Relaxed surfaces of Bi3SbS6 (P21/m)

Miller indices refer to the conventional cell with roughly a = 11.2 Å, b = 4.0 Å, c = 11.1 Å, beta = 90.3°. A slab's termination, or an adsorbate's site, needn't be the most stable one. Unless it was free, the lattice is the bulk crystal's, which may come from another functional.

A (100) slab (6 Bi, 12 S and 2 Sb atoms), relaxed in r2SCAN+D4 with the first 6 atoms held:
20
Lattice="3.9622 0 0 0 11.1229 0 0 0 24.9414" pbc="T T F"
S 2.972 0.77 10.921
Sb 2.972 5.172 11.298
S 0.991 3.528 11.904
S 2.972 9.143 12.827
Bi 0.991 10.93 13.47
S 0.991 6.333 13.841
S 2.972 7.725 7.148
Sb 0.991 6.169 7.839
S 0.991 10.609 8.053
S 2.972 4.214 9.013
Bi 2.972 9.422 9.319
Bi 0.991 2.045 9.679
S 0.991 7.01 10.114
S 2.972 1.635 14.681
Bi 2.972 7.646 15.027
Bi 0.991 3.986 15.668
S 0.991 9.832 15.83
S 2.972 5.228 16.867
Bi 2.972 0.641 17.017
S 0.991 2.282 17.805

A (10-1) slab (12 Bi, 24 S and 4 Sb atoms), relaxed in r2SCAN+D4:
40
Lattice="3.9622 0 0 0 16.0442 0 0 0 31.1981" pbc="T T F"
S 2.972 12.261 8.303
S 0.991 8.212 8.502
S 0.991 4.59 8.895
Bi 2.972 2.949 9.268
Bi 0.991 10.967 9.467
Sb 2.972 7.372 9.967
S 0.991 0.595 10.214
Bi 2.972 14.544 10.587
S 2.972 9.477 11.282
S 0.991 12.896 11.518
S 2.972 3.261 11.837
S 0.991 6.665 12.306
Bi 0.991 1.49 12.673
S 2.972 15.448 13.061
Sb 0.991 8.911 13.282
S 2.972 11.621 14.171
Bi 2.972 5.574 14.31
Bi 0.991 13.393 14.258
S 2.972 8.209 14.926
S 2.972 2.686 15.062
S 0.991 5.535 16.137
S 0.991 0.011 16.272
Bi 0.991 2.646 16.888
Bi 2.972 10.872 16.941
S 0.991 12.644 17.027
Sb 2.972 15.354 17.916
S 0.991 8.816 18.137
Bi 2.972 6.731 18.525
S 2.972 1.555 18.892
S 0.991 4.959 19.361
S 2.972 11.369 19.68
S 0.991 14.788 19.916
Bi 0.991 9.721 20.611
S 2.972 7.626 20.984
Sb 0.991 0.849 21.231
Bi 2.972 13.297 21.731
Bi 0.991 5.272 21.93
S 2.972 3.63 22.303
S 2.972 0.009 22.696
S 0.991 12.003 22.895

A (20-1) slab (18 Bi, 36 S and 6 Sb atoms), relaxed in r2SCAN+D4:
60
Lattice="3.9622 0 0 0 25.1434 0 0 0 29.3393" pbc="T T F"
S 0.991 15.689 7.25
Bi 2.972 3.427 8.244
S 0.991 5.115 8.335
Bi 2.972 23.973 8.268
S 0.991 22.141 8.356
S 0.991 1.013 8.472
S 2.972 11.308 8.603
Bi 2.972 14.146 8.847
Sb 0.991 17.502 8.763
S 0.991 8.393 9.065
S 2.972 16.645 10.185
Sb 2.972 7.222 10.33
Bi 0.991 10.772 10.306
S 2.972 20.036 10.499
S 0.991 13.781 10.609
S 2.972 3.06 10.811
S 2.972 24.141 10.817
Bi 0.991 21.679 11.047
Bi 0.991 1.128 11.06
S 2.972 9.065 11.984
S 0.991 6.094 12.3
Bi 2.972 18.576 13.168
Bi 2.972 14.05 13.26
S 0.991 12.177 13.517
S 0.991 16.233 13.481
S 0.991 20.281 13.627
S 2.972 1.437 13.715
Bi 2.972 4.484 13.927
Sb 0.991 8.007 13.852
S 0.991 23.617 14.131
S 2.972 6.844 15.208
Bi 0.991 0.834 15.413
Sb 2.972 22.453 15.487
S 0.991 3.881 15.625
S 2.972 10.18 15.712
S 2.972 18.284 15.822
S 2.972 14.227 15.859
Bi 0.991 16.411 16.079
Bi 0.991 11.885 16.171
S 2.972 24.367 17.039
S 0.991 21.396 17.356
Bi 2.972 4.19 18.279
Bi 2.972 8.782 18.292
S 0.991 2.258 18.529
S 0.991 6.319 18.522
S 2.972 16.68 18.73
S 0.991 10.425 18.84
Bi 2.972 19.689 19.033
Sb 0.991 23.239 19.01
S 0.991 13.816 19.154
S 2.972 22.068 20.274
Bi 0.991 16.315 20.492
Sb 2.972 12.959 20.576
S 0.991 19.153 20.736
S 2.972 4.304 20.867
S 2.972 0.202 21.004
S 2.972 8.32 20.984
Bi 0.991 1.89 21.096
Bi 0.991 6.488 21.072
S 2.972 14.772 22.089

A (301) slab (18 Bi, 36 S and 6 Sb atoms), relaxed in r2SCAN+D4 with the first 28 atoms held:
60
Lattice="3.9622 0 0 0 35.11 0 0 0 27.6973" pbc="T T F"
Bi 0.991 10.38 11.634
Sb 2.972 23.517 11.72
S 0.991 21.765 11.759
Bi 0.991 17.737 12.032
Bi 2.972 6.721 12.053
S 2.972 2.693 12.325
Sb 0.991 0.942 12.365
Bi 2.972 14.079 12.451
Bi 0.991 31.588 12.729
S 2.972 33.917 12.868
S 0.991 8.202 13.242
S 2.972 11.19 13.195
S 2.972 29.996 13.547
S 2.972 19.027 13.781
S 0.991 15.951 13.916
S 0.991 4.983 14.151
S 0.991 23.789 14.502
S 2.972 26.776 14.456
S 0.991 1.061 14.829
Bi 2.972 3.391 14.968
Bi 0.991 20.9 15.247
Sb 2.972 34.037 15.333
S 0.991 32.285 15.372
Bi 0.991 28.257 15.644
Bi 2.972 17.241 15.666
S 2.972 13.213 15.938
Sb 0.991 11.461 15.978
Bi 2.972 24.598 16.064
S 2.972 5.19 7.357
Bi 0.991 6.701 8.438
S 2.972 27.297 8.681
Sb 0.991 25.572 8.814
S 0.991 1.548 9.082
Bi 0.991 21.032 9.253
S 2.972 23.432 9.27
Bi 2.972 3.246 9.384
S 2.972 19.39 9.649
S 2.972 8.324 10.036
S 0.991 5.243 10.529
S 0.991 29.73 10.492
S 0.991 13.194 10.903
S 2.972 16.239 10.892
S 0.991 25.653 11.249
Bi 2.972 28.131 11.263
Bi 0.991 6.848 16.434
S 2.972 9.325 16.449
S 0.991 18.74 16.805
S 2.972 21.784 16.794
S 2.972 5.248 17.205
S 2.972 29.736 17.169
S 0.991 26.654 17.661
S 0.991 15.589 18.049
Bi 0.991 31.732 18.313
S 0.991 11.546 18.427
Bi 2.972 13.947 18.444
S 2.972 33.43 18.616
Sb 2.972 9.407 18.884
S 0.991 7.681 19.017
Bi 2.972 28.278 19.259
S 0.991 29.788 20.34
